Relaxed structures from a DFT study of O on N's site in Si3N4 (P63/m)

They can include metastable forms, forms that only their symmetry keeps from distorting, and reference structures, such as a clean host or a free molecule. Many lattices were held, and may come from another functional. Learned potentials proposed many of the starting structures, and made any amorphous part.

A supercell with the defect (47 N, 1 O and 36 Si atoms, charge +1), relaxed in HSE06:
84
Lattice="3.8027 -6.5865 -5.8122 3.8027 6.5865 -5.8122 7.6055 0 5.8122" pbc="T T T"
N 6.237 -1.969 -9.448
N 10.02 -0.213 -9.448
N 6.583 2.183 -9.446
Si 5.396 -1.522 -7.993
Si 10.024 -1.158 -7.983
Si 7.398 2.674 -8.002
Si 7.816 -2.672 -6.534
N 6.229 -1.976 -6.54
N 9.996 -0.202 -6.537
Si 5.176 1.152 -6.54
Si 9.822 1.521 -6.545
N 6.582 2.199 -6.537
N 5.173 -4.628 -5.086
Si 3.589 -3.911 -5.089
N 3.803 -2.196 -5.078
N 8.624 -2.175 -5.083
N 11.408 -2.196 -5.095
Si 5.395 -1.523 -5.089
Si 12.999 -1.521 -5.084
Si 10.028 -1.155 -5.084
N 5.225 0.208 -5.086
N 12.818 0.205 -5.083
N 8.983 2 -5.085
Si 7.387 2.605 -5.087
N 4.846 4.394 -5.085
O 7.605 4.391 -5.084
Si 6.168 5.473 -5.086
Si 6.017 -5.059 -3.635
N 7.606 -4.391 -3.633
N 10.388 -4.417 -3.636
Si 7.817 -2.672 -3.632
N 6.226 -1.978 -3.633
N 2.402 -0.206 -3.633
N 9.995 -0.201 -3.636
Si 5.176 1.154 -3.636
Si 12.791 1.152 -3.632
Si 9.821 1.521 -3.623
N 3.803 2.195 -3.633
N 6.583 2.198 -3.636
N 11.409 2.196 -3.633
Si 4.012 3.907 -3.623
N 10.016 4.602 -3.636
N 5.175 -4.625 -2.183
Si 11.195 -3.913 -2.181
N 8.618 -2.169 -2.176
N 11.408 -2.196 -2.187
Si 5.393 -1.517 -2.19
Si 2.42 -1.157 -2.189
Si 10.028 -1.153 -2.181
N 5.221 0.207 -2.183
N 12.826 0.207 -2.177
N 8.98 1.973 -2.177
Si 7.399 2.674 -2.171
N 4.823 4.41 -2.177
N 7.605 4.391 -2.21
Si 9.196 5.07 -2.171
N 3.802 -2.195 -2.142
Si 8.988 -5.433 -0.722
N 7.605 -4.391 -0.726
N 10.386 -4.407 -0.728
Si 7.823 -2.68 -0.727
N 6.212 -1.986 -0.725
N 2.416 -0.213 -0.725
N 10.005 -0.204 -0.728
Si 5.18 1.159 -0.733
Si 2.212 1.529 -0.727
Si 9.815 1.519 -0.722
N 3.804 2.195 -0.726
N 6.586 2.171 -0.726
N 11.408 2.196 -0.726
Si 11.617 3.907 -0.733
N 10.037 4.617 -0.725
N 8.615 -2.165 0.727
Si 5.458 -1.492 0.726
Si 10.029 -1.153 0.723
N 5.185 0.193 0.727
N 8.98 1.971 0.729
Si 7.395 2.675 0.728
Si 7.821 -2.681 2.177
Si 5.18 1.158 2.189
Si 9.814 1.52 2.18
N 8.618 -2.169 3.63
N 5.21 0.204 3.635
N 8.978 1.962 3.635

A supercell with the defect (47 N, 1 O and 36 Si atoms, charge +1), relaxed in PBEsol:
84
Lattice="3.8027 -6.5865 -5.8122 3.8027 6.5865 -5.8122 7.6055 0 5.8122" pbc="T T T"
N 6.247 -1.979 -9.447
N 10.028 -0.2 -9.445
N 6.568 2.182 -9.446
Si 5.402 -1.536 -7.993
Si 10.034 -1.144 -7.98
Si 7.382 2.676 -8.002
Si 7.831 -2.675 -6.535
N 6.237 -1.988 -6.54
N 9.999 -0.188 -6.535
Si 5.168 1.139 -6.541
Si 9.815 1.537 -6.545
N 6.567 2.199 -6.538
N 5.163 -4.621 -5.087
Si 3.574 -3.91 -5.089
N 3.802 -2.196 -5.076
N 8.638 -2.172 -5.084
N 11.408 -2.196 -5.095
Si 5.401 -1.537 -5.089
Si 13.006 -1.534 -5.083
Si 10.037 -1.142 -5.083
N 5.224 0.195 -5.087
N 12.813 0.192 -5.085
N 8.975 2.016 -5.086
Si 7.371 2.609 -5.086
N 4.863 4.393 -5.086
O 7.605 4.391 -5.083
Si 6.18 5.485 -5.086
Si 6.011 -5.046 -3.636
N 7.606 -4.391 -3.634
N 10.374 -4.422 -3.636
Si 7.832 -2.674 -3.633
N 6.234 -1.991 -3.633
N 2.409 -0.192 -3.633
N 9.998 -0.187 -3.635
Si 5.168 1.141 -3.636
Si 12.781 1.14 -3.633
Si 9.814 1.537 -3.624
N 3.803 2.195 -3.634
N 6.568 2.198 -3.634
N 11.409 2.196 -3.634
Si 4.029 3.906 -3.624
N 10.023 4.589 -3.633
N 5.165 -4.616 -2.184
Si 11.18 -3.911 -2.181
N 8.63 -2.164 -2.178
N 11.408 -2.196 -2.187
Si 5.399 -1.532 -2.189
Si 2.429 -1.145 -2.189
Si 10.037 -1.14 -2.181
N 5.219 0.194 -2.184
N 12.824 0.194 -2.178
N 8.971 1.984 -2.178
Si 7.383 2.675 -2.169
N 4.837 4.413 -2.177
N 7.605 4.391 -2.208
Si 9.202 5.056 -2.168
N 3.802 -2.195 -2.139
Si 8.979 -5.445 -0.723
N 7.605 -4.391 -0.727
N 10.371 -4.408 -0.728
Si 7.837 -2.681 -0.728
N 6.22 -2 -0.725
N 2.424 -0.2 -0.725
N 10.011 -0.191 -0.727
Si 5.17 1.145 -0.733
Si 2.206 1.542 -0.728
Si 9.809 1.533 -0.723
N 3.803 2.195 -0.727
N 6.572 2.167 -0.723
N 11.409 2.196 -0.727
Si 11.634 3.905 -0.733
N 10.048 4.607 -0.723
N 8.627 -2.159 0.726
Si 5.462 -1.508 0.727
Si 10.038 -1.14 0.724
N 5.175 0.178 0.726
N 8.971 1.981 0.728
Si 7.379 2.677 0.729
Si 7.835 -2.682 2.177
Si 5.171 1.144 2.188
Si 9.808 1.534 2.179
N 8.63 -2.164 3.629
N 5.206 0.191 3.635
N 8.968 1.971 3.634

A supercell with the defect (47 N, 1 O and 36 Si atoms, charge +1), relaxed in RPBE:
84
Lattice="3.8027 -6.5865 -5.8122 3.8027 6.5865 -5.8122 7.6055 0 5.8122" pbc="T T T"
N 6.247 -1.974 -9.447
N 10.023 -0.202 -9.445
N 6.572 2.18 -9.446
Si 5.402 -1.533 -7.993
Si 10.031 -1.146 -7.981
Si 7.385 2.675 -8.002
Si 7.828 -2.673 -6.535
N 6.237 -1.983 -6.54
N 9.995 -0.191 -6.535
Si 5.17 1.141 -6.541
Si 9.815 1.533 -6.546
N 6.571 2.195 -6.538
N 5.162 -4.626 -5.087
Si 3.577 -3.911 -5.089
N 3.802 -2.195 -5.077
N 8.634 -2.169 -5.084
N 11.408 -2.196 -5.095
Si 5.401 -1.534 -5.089
Si 13.006 -1.531 -5.083
Si 10.034 -1.144 -5.083
N 5.229 0.197 -5.087
N 12.818 0.194 -5.085
N 8.976 2.01 -5.086
Si 7.374 2.605 -5.086
N 4.858 4.396 -5.086
O 7.605 4.391 -5.083
Si 6.175 5.485 -5.086
Si 6.01 -5.049 -3.636
N 7.606 -4.391 -3.634
N 10.378 -4.424 -3.636
Si 7.83 -2.672 -3.633
N 6.234 -1.986 -3.633
N 2.405 -0.194 -3.633
N 9.994 -0.189 -3.635
Si 5.17 1.143 -3.636
Si 12.785 1.142 -3.633
Si 9.815 1.533 -3.624
N 3.803 2.195 -3.634
N 6.572 2.194 -3.633
N 11.409 2.196 -3.634
Si 4.026 3.907 -3.624
N 10.024 4.593 -3.633
N 5.164 -4.621 -2.183
Si 11.182 -3.912 -2.181
N 8.626 -2.161 -2.178
N 11.408 -2.196 -2.187
Si 5.399 -1.529 -2.19
Si 2.427 -1.146 -2.189
Si 10.034 -1.141 -2.181
N 5.223 0.196 -2.184
N 12.828 0.196 -2.178
N 8.971 1.978 -2.178
Si 7.385 2.674 -2.169
N 4.833 4.416 -2.177
N 7.605 4.391 -2.208
Si 9.202 5.059 -2.168
N 3.802 -2.196 -2.14
Si 8.982 -5.443 -0.723
N 7.605 -4.391 -0.727
N 10.375 -4.41 -0.728
Si 7.835 -2.68 -0.728
N 6.221 -1.995 -0.726
N 2.419 -0.201 -0.726
N 10.007 -0.193 -0.727
Si 5.173 1.147 -0.733
Si 2.206 1.539 -0.728
Si 9.809 1.53 -0.723
N 3.803 2.195 -0.727
N 6.576 2.165 -0.723
N 11.409 2.196 -0.727
Si 11.631 3.906 -0.733
N 10.048 4.612 -0.723
N 8.623 -2.156 0.726
Si 5.465 -1.504 0.727
Si 10.035 -1.142 0.724
N 5.18 0.181 0.726
N 8.97 1.976 0.728
Si 7.382 2.675 0.729
Si 7.833 -2.68 2.177
Si 5.173 1.147 2.188
Si 9.808 1.531 2.179
N 8.626 -2.161 3.629
N 5.21 0.193 3.635
N 8.967 1.966 3.634
